Relaxed structures from a DFT study of Ge on Se's site in free-standing monolayer 2H-MoSe2

They can include metastable forms and reference structures, such as a clean host or a free molecule. Learned potentials proposed many of the starting structures, and made any amorphous part.

A slab (GeMo36Se71, charge -1, net moment 1 μB), relaxed in r2SCAN+rVV10:
108
Lattice="19.822 0 0 -9.911 17.1663 0 0 0 19" pbc="T T F"
Se 3.328 1.892 7.833
Se 13.208 1.903 7.85
Se 16.497 1.892 7.83
Se -1.649 4.796 7.83
Se 1.651 4.795 7.833
Se -8.234 16.201 7.834
Se 4.948 16.207 7.849
Se 8.236 16.2 7.831
Se 0.001 1.907 7.874
Se 6.614 1.903 7.853
Se 9.911 1.905 7.856
Se 4.954 4.766 7.855
Se 8.259 4.766 7.856
Se 11.563 4.767 7.855
Se 14.868 4.767 7.852
Se -3.303 7.637 7.85
Se 0.001 7.639 7.851
Se 3.305 7.637 7.852
Se 6.607 7.629 7.856
Se 9.911 7.629 7.856
Se 13.216 7.63 7.854
Se -4.954 10.491 7.856
Se -1.651 10.494 7.854
Se 1.652 10.494 7.854
Se 4.955 10.49 7.855
Se 8.259 10.491 7.855
Se 11.564 10.491 7.855
Se -6.6 13.347 7.853
Se 3.301 13.349 7.853
Se 6.601 13.346 7.85
Se -3.3 13.35 7.855
Se 0 13.351 7.855
Se 9.912 13.354 7.853
Se -4.947 16.208 7.853
Se -1.649 16.21 7.855
Se 1.649 16.21 7.853
Mo 1.694 2.884 9.48
Mo 4.962 2.852 9.505
Mo 8.261 2.858 9.513
Mo 11.563 2.858 9.511
Mo 14.861 2.852 9.5
Mo 18.129 2.885 9.477
Mo -3.299 5.731 9.501
Mo -0.001 5.733 9.504
Mo 3.299 5.731 9.504
Mo 6.607 5.721 9.511
Mo 9.911 5.72 9.512
Mo 13.215 5.722 9.509
Mo -4.954 8.585 9.511
Mo -1.652 8.59 9.509
Mo 1.653 8.59 9.51
Mo 4.954 8.585 9.512
Mo 8.259 8.583 9.512
Mo 11.564 8.583 9.512
Mo -6.604 11.444 9.512
Mo -3.301 11.445 9.512
Mo 0.001 11.446 9.512
Mo 3.302 11.445 9.512
Mo 6.605 11.444 9.511
Mo 9.911 11.445 9.51
Mo -8.248 14.304 9.503
Mo -4.949 14.301 9.512
Mo -1.65 14.304 9.513
Mo 1.651 14.304 9.511
Mo 4.951 14.301 9.508
Mo 8.25 14.304 9.502
Mo 9.911 17.118 9.479
Mo -6.597 17.161 9.507
Mo -3.297 17.163 9.512
Mo 0.001 17.163 9.512
Mo 3.298 17.163 9.508
Mo 6.599 17.161 9.502
Ge 0 1.907 11.079
Se 3.295 1.905 11.164
Se 6.606 1.904 11.169
Se 9.913 1.905 11.169
Se 13.218 1.904 11.165
Se 16.527 1.904 11.159
Se -1.645 4.763 11.16
Se 1.644 4.763 11.161
Se 4.948 4.765 11.159
Se 8.258 4.767 11.168
Se 11.566 4.767 11.167
Se 14.874 4.763 11.156
Se -3.3 7.628 11.166
Se 0 7.633 11.164
Se 3.301 7.629 11.167
Se 6.606 7.628 11.168
Se 9.912 7.629 11.168
Se 13.217 7.627 11.167
Se -4.953 10.49 11.168
Se -1.65 10.492 11.169
Se 1.652 10.492 11.169
Se 4.955 10.491 11.168
Se 8.26 10.493 11.167
Se 11.563 10.492 11.168
Se -6.606 13.354 11.168
Se -3.301 13.35 11.17
Se 0.001 13.351 11.169
Se 3.303 13.351 11.168
Se 6.606 13.354 11.166
Se 9.911 13.36 11.158
Se -8.261 16.222 11.161
Se -4.953 16.211 11.167
Se -1.65 16.21 11.17
Se 1.652 16.21 11.168
Se 4.954 16.211 11.163
Se 8.26 16.221 11.16

A slab (GeMo36Se71, charge -1, net moment 1 μB), relaxed in r2SCAN+rVV10:
108
Lattice="19.822 0 0 -9.911 17.1663 0 0 0 19" pbc="T T F"
Se 0.004 1.915 7.696
Se 3.332 1.901 7.73
Se 16.491 1.899 7.724
Se 1.654 4.775 7.746
Se -8.258 16.223 7.743
Se 8.249 16.211 7.73
Se 6.62 1.903 7.769
Se 9.912 1.904 7.778
Se 13.203 1.903 7.768
Se -1.645 4.76 7.753
Se 4.963 4.773 7.767
Se 8.265 4.77 7.781
Se 11.564 4.77 7.783
Se 14.867 4.77 7.773
Se -3.301 7.625 7.784
Se 0 7.625 7.779
Se 3.304 7.632 7.778
Se 6.61 7.636 7.785
Se 9.915 7.635 7.79
Se 13.218 7.633 7.79
Se -4.956 10.49 7.793
Se -1.653 10.486 7.788
Se 1.649 10.487 7.785
Se 4.956 10.491 7.786
Se 8.261 10.497 7.788
Se 11.565 10.497 7.792
Se -3.303 13.345 7.785
Se -0.003 13.343 7.784
Se 3.297 13.344 7.779
Se -6.608 13.356 7.782
Se 6.604 13.351 7.775
Se 9.912 13.362 7.779
Se -4.946 16.207 7.768
Se -1.649 16.204 7.777
Se 1.644 16.204 7.774
Se 4.939 16.202 7.759
Mo 3.312 0.022 9.406
Mo 16.509 0.011 9.397
Mo -0.026 0.058 9.355
Mo 1.657 2.826 9.368
Mo 18.17 2.793 9.364
Mo 4.96 2.858 9.412
Mo 8.262 2.859 9.434
Mo 11.563 2.858 9.434
Mo 14.867 2.851 9.413
Mo -3.295 5.706 9.424
Mo 0.01 5.704 9.418
Mo 3.304 5.715 9.419
Mo 6.61 5.722 9.434
Mo 9.914 5.723 9.441
Mo 13.218 5.719 9.438
Mo -4.95 8.579 9.447
Mo -1.648 8.575 9.441
Mo 1.651 8.578 9.437
Mo 4.954 8.583 9.441
Mo 8.26 8.589 9.445
Mo 11.566 8.588 9.448
Mo -3.302 11.442 9.446
Mo -0.001 11.439 9.444
Mo 3.301 11.442 9.441
Mo -6.607 11.453 9.447
Mo 6.607 11.451 9.441
Mo 9.911 11.457 9.442
Mo -8.261 14.329 9.424
Mo -4.954 14.308 9.435
Mo -1.651 14.302 9.44
Mo 1.649 14.301 9.437
Mo 4.95 14.304 9.428
Mo 8.255 14.325 9.42
Mo -3.299 17.163 9.428
Mo -0.001 17.161 9.434
Mo 3.297 17.161 9.424
Se -8.295 16.291 11.049
Se 3.279 1.911 11.067
Se 6.599 1.906 11.082
Se 9.912 1.904 11.091
Se 13.225 1.901 11.081
Se 16.548 1.893 11.065
Se -1.626 4.69 11.055
Se 1.644 4.71 11.061
Se 4.949 4.758 11.077
Se 8.258 4.765 11.093
Se 11.568 4.763 11.094
Se 14.881 4.751 11.08
Se -3.292 7.605 11.094
Se 0.003 7.602 11.087
Se 3.298 7.611 11.09
Se 6.605 7.627 11.096
Se 9.912 7.631 11.1
Se 13.22 7.624 11.1
Se -4.955 10.491 11.102
Se -1.65 10.481 11.101
Se 1.651 10.482 11.098
Se 4.955 10.492 11.097
Se 8.26 10.502 11.099
Se 11.562 10.502 11.102
Se 0 13.349 11.097
Se -6.617 13.377 11.093
Se -3.306 13.355 11.097
Se 3.305 13.353 11.092
Se 6.612 13.373 11.087
Se 9.908 13.385 11.084
Se -4.966 16.225 11.078
Se -1.655 16.213 11.092
Se 1.654 16.211 11.089
Se 4.963 16.22 11.071
Se 8.272 16.278 11.055
Ge 0.023 1.964 11.304

A slab (GeMo36Se71, charge -1, net moment 1 μB), relaxed in HSE06:
108
Lattice="19.6876 0 0 -9.8438 17.05 0 0 0 19" pbc="T T F"
Se 0.004 1.9 7.698
Se 3.312 1.888 7.731
Se 16.376 1.885 7.724
Se 1.643 4.746 7.746
Se -8.199 16.111 7.742
Se 8.19 16.098 7.727
Se 6.576 1.891 7.772
Se 9.845 1.892 7.782
Se 13.113 1.891 7.77
Se -1.634 4.731 7.753
Se 4.93 4.741 7.77
Se 8.209 4.739 7.784
Se 11.486 4.739 7.786
Se 14.766 4.738 7.776
Se -3.279 7.573 7.787
Se 0 7.573 7.782
Se 3.282 7.581 7.78
Se 6.566 7.584 7.788
Se 9.848 7.584 7.793
Se 13.128 7.582 7.793
Se -4.922 10.419 7.796
Se -1.642 10.415 7.791
Se 1.638 10.416 7.787
Se 4.922 10.42 7.788
Se 8.206 10.426 7.791
Se 11.486 10.426 7.794
Se -6.563 13.265 7.784
Se -3.281 13.255 7.788
Se -0.004 13.253 7.787
Se 3.274 13.253 7.781
Se 6.559 13.26 7.776
Se 9.845 13.271 7.781
Se -4.913 16.097 7.771
Se -1.638 16.095 7.78
Se 1.631 16.095 7.777
Se 4.903 16.092 7.761
Mo -0.027 0.048 9.343
Mo 3.289 0.023 9.401
Mo 16.395 0.01 9.39
Mo 1.649 2.813 9.359
Mo 4.928 2.84 9.408
Mo 8.206 2.84 9.43
Mo 11.485 2.839 9.43
Mo 14.766 2.832 9.409
Mo 18.043 2.777 9.354
Mo -3.272 5.667 9.42
Mo 0.01 5.665 9.412
Mo 3.282 5.677 9.414
Mo 6.566 5.685 9.429
Mo 9.847 5.685 9.437
Mo 13.129 5.681 9.434
Mo -4.917 8.521 9.442
Mo -1.638 8.517 9.436
Mo 1.64 8.52 9.432
Mo 4.921 8.525 9.436
Mo 8.205 8.531 9.44
Mo 11.487 8.53 9.443
Mo -6.562 11.375 9.442
Mo -3.28 11.365 9.442
Mo -0.001 11.362 9.439
Mo 3.278 11.364 9.436
Mo 6.562 11.374 9.436
Mo 9.844 11.379 9.438
Mo -8.205 14.232 9.419
Mo -4.921 14.212 9.431
Mo -1.641 14.205 9.436
Mo 1.637 14.204 9.432
Mo 4.916 14.207 9.422
Mo 8.198 14.228 9.414
Mo -3.277 17.048 9.424
Mo -0.001 17.046 9.43
Mo 3.274 17.045 9.419
Se -1.614 4.658 11.043
Se -8.239 16.18 11.037
Se 8.215 16.168 11.041
Se 3.256 1.9 11.054
Se 6.554 1.894 11.071
Se 9.845 1.892 11.08
Se 13.135 1.888 11.07
Se 16.437 1.879 11.051
Se 1.634 4.68 11.05
Se 4.916 4.727 11.064
Se 8.202 4.734 11.081
Se 11.49 4.731 11.083
Se 14.78 4.719 11.069
Se -3.27 7.553 11.083
Se 0.003 7.55 11.073
Se 3.276 7.56 11.077
Se 6.561 7.576 11.084
Se 9.845 7.58 11.089
Se 13.13 7.573 11.089
Se -4.921 10.42 11.091
Se -1.639 10.41 11.089
Se 1.64 10.411 11.086
Se 4.921 10.421 11.085
Se 8.203 10.431 11.087
Se 11.483 10.431 11.09
Se -6.573 13.287 11.081
Se -3.285 13.265 11.086
Se 0 13.259 11.085
Se 3.282 13.263 11.08
Se 6.567 13.282 11.074
Se 9.84 13.295 11.071
Se -4.934 16.117 11.066
Se -1.644 16.103 11.081
Se 1.642 16.102 11.077
Se 4.929 16.11 11.058
Ge 0.024 1.963 11.302

A slab (GeMo36Se71, charge -2), relaxed in r2SCAN+rVV10:
108
Lattice="19.822 0 0 -9.911 17.1663 0 0 0 19" pbc="T T F"
Se 0.001 1.906 7.755
Se 3.315 1.892 7.777
Se 6.61 1.901 7.8
Se 9.911 1.903 7.804
Se 13.212 1.901 7.796
Se 16.51 1.892 7.774
Se -1.644 4.785 7.773
Se 1.644 4.783 7.777
Se 4.951 4.765 7.797
Se 8.257 4.764 7.806
Se 11.564 4.765 7.804
Se 14.871 4.765 7.794
Se -3.299 7.635 7.797
Se 0.001 7.641 7.791
Se 3.3 7.634 7.798
Se 6.604 7.629 7.806
Se 9.911 7.629 7.807
Se 13.218 7.63 7.804
Se -4.952 10.492 7.804
Se -1.65 10.496 7.801
Se 1.651 10.495 7.801
Se 4.953 10.491 7.804
Se 8.258 10.493 7.805
Se 11.565 10.494 7.806
Se 3.299 13.35 7.8
Se -6.6 13.352 7.8
Se -3.299 13.351 7.803
Se 0 13.351 7.802
Se 6.602 13.351 7.797
Se 9.912 13.357 7.797
Se -8.24 16.211 7.779
Se -4.946 16.207 7.794
Se -1.649 16.208 7.803
Se 1.648 16.208 7.801
Se 4.947 16.206 7.79
Se 8.242 16.21 7.775
Mo -0.002 0.016 9.407
Mo -1.637 2.854 9.405
Mo 1.639 2.851 9.407
Mo 4.954 2.853 9.446
Mo 14.869 2.853 9.441
Mo -3.296 5.724 9.441
Mo -0.001 5.735 9.441
Mo 3.296 5.723 9.444
Mo -8.253 14.31 9.445
Mo 8.254 14.31 9.444
Mo -6.595 17.161 9.445
Mo 6.598 17.159 9.44
Mo 8.259 2.855 9.46
Mo 11.565 2.855 9.458
Mo 6.603 5.719 9.457
Mo 9.911 5.719 9.461
Mo 13.22 5.719 9.455
Mo -4.95 8.585 9.458
Mo -1.648 8.59 9.454
Mo 1.649 8.59 9.454
Mo 4.95 8.585 9.459
Mo 8.258 8.584 9.461
Mo 11.565 8.584 9.461
Mo -6.602 11.448 9.46
Mo -3.299 11.446 9.46
Mo 0.001 11.447 9.459
Mo 3.301 11.446 9.459
Mo 6.603 11.447 9.459
Mo 9.911 11.45 9.457
Mo -4.947 14.305 9.457
Mo -1.648 14.303 9.461
Mo 1.65 14.303 9.459
Mo 4.948 14.304 9.454
Mo -3.299 17.159 9.457
Mo 0 17.162 9.46
Mo 3.3 17.159 9.453
Se 3.259 1.907 11.094
Se 6.595 1.903 11.112
Se 9.913 1.904 11.116
Se 13.229 1.902 11.108
Se 16.564 1.906 11.088
Se -1.629 4.731 11.09
Se 1.627 4.73 11.09
Se 4.938 4.758 11.102
Se 8.254 4.764 11.114
Se 11.569 4.764 11.113
Se 14.885 4.757 11.099
Se -3.293 7.62 11.108
Se 0 7.625 11.108
Se 3.293 7.62 11.11
Se 6.602 7.626 11.114
Se 9.912 7.629 11.116
Se 13.221 7.626 11.113
Se -4.952 10.491 11.116
Se -1.649 10.49 11.115
Se 1.651 10.49 11.115
Se 4.953 10.492 11.115
Se 8.259 10.497 11.114
Se 11.563 10.497 11.114
Se -6.61 13.365 11.112
Se -3.302 13.352 11.117
Se 0.001 13.351 11.118
Se 3.304 13.353 11.115
Se 6.61 13.365 11.109
Se 9.911 13.372 11.102
Se -4.959 16.214 11.111
Se -1.651 16.211 11.117
Se 1.654 16.211 11.115
Se 4.96 16.214 11.107
Se -8.281 16.252 11.091
Se 8.28 16.251 11.091
Ge -0.001 1.907 11.245

A slab (GeMo36Se71, charge -2, net moment 2 μB), relaxed in r2SCAN+rVV10:
108
Lattice="19.822 0 0 -9.911 17.1663 0 0 0 19" pbc="T T F"
Se 3.327 1.892 7.83
Se 16.495 1.893 7.829
Se -1.65 4.795 7.831
Se 1.65 4.795 7.831
Se -8.234 16.201 7.832
Se 8.235 16.201 7.832
Se 0.001 1.907 7.87
Se 6.614 1.903 7.856
Se 9.911 1.905 7.861
Se 13.208 1.903 7.855
Se 4.954 4.766 7.856
Se 8.26 4.767 7.86
Se 11.562 4.767 7.86
Se 14.869 4.766 7.855
Se -3.304 7.638 7.854
Se 0 7.639 7.854
Se 3.305 7.638 7.854
Se 6.606 7.63 7.86
Se 9.911 7.629 7.862
Se 13.217 7.63 7.86
Se -4.953 10.49 7.861
Se -1.651 10.495 7.86
Se 1.651 10.495 7.86
Se 4.954 10.49 7.861
Se 8.259 10.492 7.86
Se 11.564 10.492 7.86
Se -6.6 13.347 7.855
Se 6.6 13.347 7.855
Se -3.3 13.35 7.86
Se 0 13.351 7.862
Se 3.3 13.35 7.86
Se 9.911 13.353 7.854
Se -4.947 16.206 7.854
Se -1.648 16.21 7.86
Se 1.648 16.21 7.86
Se 4.947 16.206 7.853
Mo 9.911 -0.001 9.516
Mo 1.694 2.883 9.475
Mo 4.958 2.851 9.502
Mo 8.26 2.859 9.514
Mo 11.563 2.859 9.514
Mo 14.865 2.851 9.502
Mo 18.129 2.883 9.474
Mo -3.297 5.73 9.501
Mo 0 5.731 9.502
Mo 3.297 5.73 9.501
Mo 6.607 5.72 9.511
Mo 9.911 5.72 9.514
Mo 13.216 5.72 9.511
Mo -4.953 8.584 9.514
Mo -1.653 8.587 9.512
Mo 1.654 8.587 9.512
Mo 4.953 8.584 9.514
Mo 8.258 8.584 9.515
Mo 11.564 8.584 9.514
Mo -6.604 11.445 9.514
Mo -3.302 11.445 9.516
Mo 0 11.445 9.516
Mo 3.302 11.445 9.516
Mo 6.605 11.445 9.514
Mo 9.911 11.448 9.511
Mo -8.251 14.305 9.502
Mo -4.951 14.303 9.512
Mo -1.65 14.305 9.516
Mo 1.651 14.305 9.516
Mo 4.951 14.303 9.511
Mo 8.252 14.305 9.502
Mo 9.911 17.121 9.475
Mo -6.598 17.164 9.502
Mo -3.3 17.162 9.512
Mo 3.3 17.162 9.512
Mo 6.598 17.164 9.502
Ge 0 1.907 11.072
Se 3.294 1.904 11.159
Se 6.603 1.905 11.165
Se 9.911 1.906 11.169
Se 13.22 1.905 11.165
Se 16.529 1.905 11.158
Se -1.643 4.76 11.157
Se 1.643 4.76 11.157
Se 4.946 4.763 11.155
Se 8.257 4.767 11.168
Se 11.565 4.767 11.167
Se 14.876 4.762 11.155
Se -3.3 7.626 11.166
Se 0 7.629 11.162
Se 3.301 7.626 11.166
Se 6.605 7.627 11.167
Se 9.911 7.629 11.167
Se 13.218 7.627 11.167
Se -4.954 10.489 11.169
Se -1.651 10.49 11.17
Se 1.651 10.49 11.17
Se 4.955 10.49 11.169
Se 8.26 10.494 11.167
Se 11.562 10.494 11.167
Se -6.607 13.356 11.166
Se -3.304 13.352 11.17
Se 0 13.351 11.171
Se 3.304 13.352 11.17
Se 6.608 13.356 11.165
Se 9.911 13.361 11.157
Se -8.261 16.224 11.156
Se -4.956 16.212 11.163
Se -1.651 16.213 11.17
Se 1.652 16.213 11.17
Se 4.956 16.212 11.163
Se 8.262 16.224 11.156

A slab (GeMo36Se71, charge -2), relaxed in HSE06:
108
Lattice="19.6876 0 0 -9.8438 17.05 0 0 0 19" pbc="T T F"
Se 0 1.894 7.758
Se 3.298 1.877 7.777
Se 6.569 1.888 7.808
Se 9.844 1.89 7.818
Se 13.12 1.888 7.809
Se 16.391 1.878 7.778
Se 4.919 4.734 7.805
Se 8.203 4.733 7.818
Se 11.485 4.733 7.818
Se 14.769 4.734 7.805
Se -1.634 4.759 7.777
Se 1.634 4.758 7.778
Se -3.279 7.586 7.809
Se 0 7.592 7.802
Se 3.278 7.586 7.808
Se 6.559 7.579 7.818
Se 9.844 7.578 7.821
Se 13.128 7.579 7.818
Se -4.919 10.421 7.818
Se -1.639 10.426 7.815
Se 1.639 10.426 7.816
Se 4.918 10.421 7.818
Se 8.2 10.421 7.818
Se 11.487 10.421 7.818
Se -6.554 13.26 7.808
Se -3.275 13.26 7.816
Se 0 13.261 7.818
Se 3.274 13.259 7.816
Se 6.553 13.259 7.809
Se 9.844 13.264 7.805
Se -8.182 16.098 7.778
Se -4.91 16.096 7.802
Se -1.636 16.098 7.815
Se 1.636 16.098 7.816
Se 4.91 16.096 7.803
Se 8.18 16.097 7.777
Mo -0.001 0.007 9.396
Mo -1.634 2.839 9.396
Mo 1.635 2.837 9.396
Mo 4.921 2.834 9.444
Mo 14.767 2.834 9.444
Mo -3.274 5.686 9.444
Mo -0.001 5.695 9.44
Mo 3.274 5.686 9.444
Mo -8.197 14.213 9.444
Mo 8.197 14.213 9.444
Mo -6.552 17.044 9.44
Mo 6.553 17.044 9.44
Mo 8.203 2.836 9.465
Mo 11.486 2.836 9.465
Mo 6.558 5.681 9.461
Mo 9.844 5.681 9.467
Mo 13.129 5.681 9.461
Mo -4.917 8.527 9.465
Mo -1.638 8.532 9.459
Mo 1.637 8.532 9.459
Mo 4.917 8.527 9.465
Mo 8.201 8.526 9.467
Mo 11.486 8.526 9.467
Mo -6.558 11.37 9.465
Mo -3.278 11.369 9.467
Mo 0 11.37 9.468
Mo 3.278 11.369 9.467
Mo 6.558 11.37 9.465
Mo 9.844 11.371 9.461
Mo -4.915 14.208 9.459
Mo -1.638 14.207 9.468
Mo 1.638 14.206 9.468
Mo 4.914 14.207 9.46
Mo -3.277 17.044 9.459
Mo 0 17.046 9.467
Mo 3.277 17.044 9.46
Se 3.236 1.894 11.081
Se 6.547 1.891 11.106
Se 9.844 1.892 11.115
Se 13.141 1.891 11.107
Se 16.454 1.895 11.081
Se -1.618 4.697 11.081
Se 1.617 4.696 11.08
Se 4.902 4.724 11.095
Se 8.197 4.732 11.112
Se 11.491 4.732 11.112
Se 14.786 4.725 11.095
Se -3.271 7.566 11.107
Se 0 7.569 11.103
Se 3.27 7.566 11.106
Se 6.556 7.574 11.112
Se 9.844 7.578 11.115
Se 13.131 7.574 11.112
Se -4.92 10.421 11.115
Se -1.639 10.418 11.116
Se 1.639 10.417 11.116
Se 4.92 10.42 11.115
Se 8.203 10.427 11.112
Se 11.484 10.427 11.112
Se -6.567 13.276 11.106
Se -3.282 13.263 11.116
Se 0 13.261 11.119
Se 3.282 13.263 11.116
Se 6.567 13.276 11.106
Se 9.844 13.284 11.095
Se -8.227 16.143 11.08
Se -4.93 16.107 11.103
Se -1.643 16.102 11.116
Se 1.643 16.102 11.116
Se 4.929 16.107 11.103
Se 8.226 16.142 11.082
Ge 0 1.894 11.242

A slab (GeMo36Se71, charge +2), relaxed in HSE06:
108
Lattice="19.6876 0 0 -9.8438 17.05 0 0 0 19" pbc="T T F"
Se 0.007 1.898 7.455
Se 3.282 1.93 7.547
Se 1.671 4.719 7.547
Se 6.568 1.908 7.61
Se 9.849 1.905 7.624
Se 13.131 1.912 7.621
Se 16.405 1.916 7.566
Se -1.649 4.714 7.56
Se 4.936 4.744 7.608
Se 8.212 4.744 7.623
Se 11.487 4.744 7.626
Se 14.764 4.741 7.619
Se -3.282 7.571 7.615
Se 0.008 7.571 7.602
Se 3.296 7.576 7.61
Se 6.574 7.581 7.623
Se 9.85 7.581 7.63
Se 13.127 7.581 7.627
Se -4.923 10.419 7.626
Se -1.639 10.418 7.615
Se 1.65 10.419 7.614
Se 4.934 10.418 7.624
Se 8.212 10.418 7.626
Se 11.488 10.419 7.627
Se -6.569 13.263 7.615
Se -3.282 13.264 7.615
Se 0.006 13.264 7.617
Se 3.292 13.262 7.617
Se 6.581 13.256 7.62
Se 9.847 13.257 7.619
Se -8.226 16.106 7.56
Se -4.923 16.112 7.603
Se -1.637 16.111 7.614
Se 1.647 16.112 7.617
Se 4.929 16.107 7.614
Se 8.221 16.09 7.566
Mo 3.234 0.038 9.214
Mo 16.455 0.028 9.229
Mo -0.02 0.1 9.16
Mo -1.564 2.774 9.161
Mo 1.592 2.814 9.156
Mo 0.01 5.623 9.214
Mo 6.556 0.015 9.258
Mo 9.848 0.007 9.269
Mo 13.139 0.014 9.266
Mo 4.904 2.847 9.251
Mo 8.201 2.85 9.273
Mo 14.794 2.848 9.264
Mo 11.493 2.851 9.278
Mo -3.259 5.658 9.256
Mo 3.277 5.665 9.251
Mo 6.567 5.686 9.272
Mo 9.849 5.687 9.281
Mo 13.131 5.686 9.279
Mo -4.915 8.518 9.277
Mo -1.635 8.51 9.259
Mo 1.65 8.512 9.258
Mo 4.928 8.519 9.273
Mo 8.209 8.527 9.281
Mo 11.49 8.528 9.282
Mo -6.565 11.376 9.277
Mo -3.279 11.368 9.269
Mo 0.006 11.362 9.265
Mo 3.29 11.366 9.269
Mo 6.575 11.369 9.278
Mo 9.849 11.37 9.279
Mo -8.214 14.24 9.256
Mo -4.932 14.22 9.259
Mo -1.641 14.215 9.265
Mo 1.652 14.215 9.267
Mo 4.941 14.213 9.266
Mo 8.223 14.229 9.264
Se 3.197 1.906 10.86
Se 6.544 1.901 10.912
Se 9.844 1.899 10.924
Se 13.142 1.902 10.92
Se 16.473 1.88 10.91
Se -1.581 4.652 10.865
Se 1.609 4.657 10.86
Se 4.917 4.733 10.911
Se 8.203 4.738 10.93
Se 11.489 4.74 10.934
Se 14.782 4.742 10.919
Se 0.01 7.53 10.885
Se -3.261 7.556 10.915
Se 3.277 7.559 10.912
Se 6.564 7.576 10.93
Se 9.849 7.58 10.935
Se 13.133 7.581 10.933
Se -4.916 10.423 10.924
Se -1.633 10.409 10.914
Se 1.644 10.409 10.914
Se 4.926 10.417 10.924
Se 8.21 10.421 10.934
Se 11.491 10.425 10.933
Se -6.571 13.289 10.915
Se -3.286 13.272 10.914
Se 0.004 13.263 10.913
Se 3.292 13.266 10.918
Se 6.577 13.272 10.92
Se 9.857 13.271 10.919
Se -4.958 16.135 10.885
Se -1.648 16.111 10.914
Se 1.65 16.11 10.918
Se 4.952 16.12 10.898
Se -8.246 16.196 10.865
Se 8.223 16.166 10.91
Ge -0.594 1.547 11.545

A slab (GeMo36Se71, charge +1, net moment 1 μB), relaxed in HSE06:
108
Lattice="19.6876 0 0 -9.8438 17.05 0 0 0 19" pbc="T T F"
Se -0.018 1.884 7.564
Se -1.668 4.746 7.646
Se -8.208 16.074 7.646
Se 3.265 1.912 7.672
Se 6.554 1.901 7.732
Se 9.838 1.899 7.745
Se 13.122 1.9 7.733
Se 16.401 1.904 7.673
Se 1.647 4.713 7.673
Se 4.915 4.732 7.735
Se 8.194 4.734 7.746
Se 11.472 4.734 7.741
Se 14.75 4.737 7.721
Se -3.295 7.584 7.713
Se -0.002 7.581 7.711
Se 3.283 7.566 7.732
Se 6.556 7.571 7.746
Se 9.833 7.571 7.746
Se 13.112 7.575 7.732
Se -4.929 10.415 7.728
Se -1.642 10.422 7.722
Se 1.644 10.418 7.731
Se 4.922 10.412 7.745
Se 8.196 10.41 7.741
Se 11.476 10.41 7.732
Se -6.564 13.246 7.713
Se 9.837 13.247 7.721
Se -3.28 13.258 7.721
Se 0.003 13.263 7.734
Se 3.285 13.259 7.737
Se 6.566 13.255 7.733
Se -4.92 16.099 7.71
Se -1.64 16.106 7.731
Se 1.641 16.106 7.737
Se 4.923 16.103 7.729
Se 8.208 16.093 7.673
Mo 3.234 0.008 9.321
Mo 16.445 0.022 9.339
Mo 0.041 0.055 9.262
Mo 1.537 2.78 9.266
Mo -1.573 2.85 9.262
Mo -0.017 5.638 9.321
Mo 6.55 0.003 9.373
Mo 9.841 0 9.389
Mo 13.133 0.007 9.382
Mo 4.883 2.832 9.372
Mo 8.187 2.841 9.394
Mo 11.486 2.843 9.393
Mo 14.787 2.844 9.365
Mo -3.275 5.676 9.351
Mo 3.253 5.654 9.372
Mo 6.549 5.675 9.396
Mo 9.835 5.678 9.398
Mo 13.12 5.682 9.384
Mo -1.649 8.517 9.363
Mo 1.637 8.513 9.374
Mo 4.913 8.512 9.395
Mo 8.195 8.52 9.398
Mo 11.478 8.521 9.39
Mo 14.76 8.519 9.377
Mo -3.285 11.364 9.374
Mo -0.002 11.361 9.378
Mo 3.28 11.364 9.389
Mo 6.565 11.368 9.393
Mo 9.84 11.362 9.384
Mo 13.117 11.365 9.377
Mo -8.206 14.217 9.351
Mo -4.933 14.205 9.363
Mo -1.647 14.209 9.378
Mo 1.645 14.21 9.386
Mo 4.932 14.212 9.382
Mo 8.216 14.226 9.365
Se 3.169 1.873 10.976
Se 6.527 1.888 11.031
Se 9.839 1.893 11.041
Se 13.15 1.899 11.031
Se 16.499 1.907 10.983
Se 1.566 4.648 10.976
Se -1.616 4.693 10.982
Se 4.892 4.719 11.032
Se 8.191 4.73 11.049
Se 11.485 4.735 11.044
Se 14.778 4.735 11.017
Se -0.01 7.537 10.995
Se -3.278 7.563 11.016
Se 3.258 7.55 11.031
Se 6.551 7.57 11.049
Se 9.84 7.575 11.047
Se 13.125 7.576 11.037
Se -4.925 10.418 11.026
Se -1.645 10.408 11.022
Se 1.634 10.407 11.03
Se 4.918 10.416 11.041
Se 8.202 10.421 11.044
Se 11.483 10.421 11.037
Se -6.574 13.272 11.016
Se -3.293 13.263 11.022
Se -0.004 13.259 11.029
Se 3.288 13.265 11.036
Se 6.579 13.28 11.031
Se 9.85 13.273 11.017
Se -8.228 16.146 10.982
Se -4.962 16.115 10.994
Se -1.655 16.103 11.03
Se 1.648 16.106 11.036
Se 4.957 16.123 11.01
Se 8.261 16.177 10.983
Ge -0.13 1.816 11.436
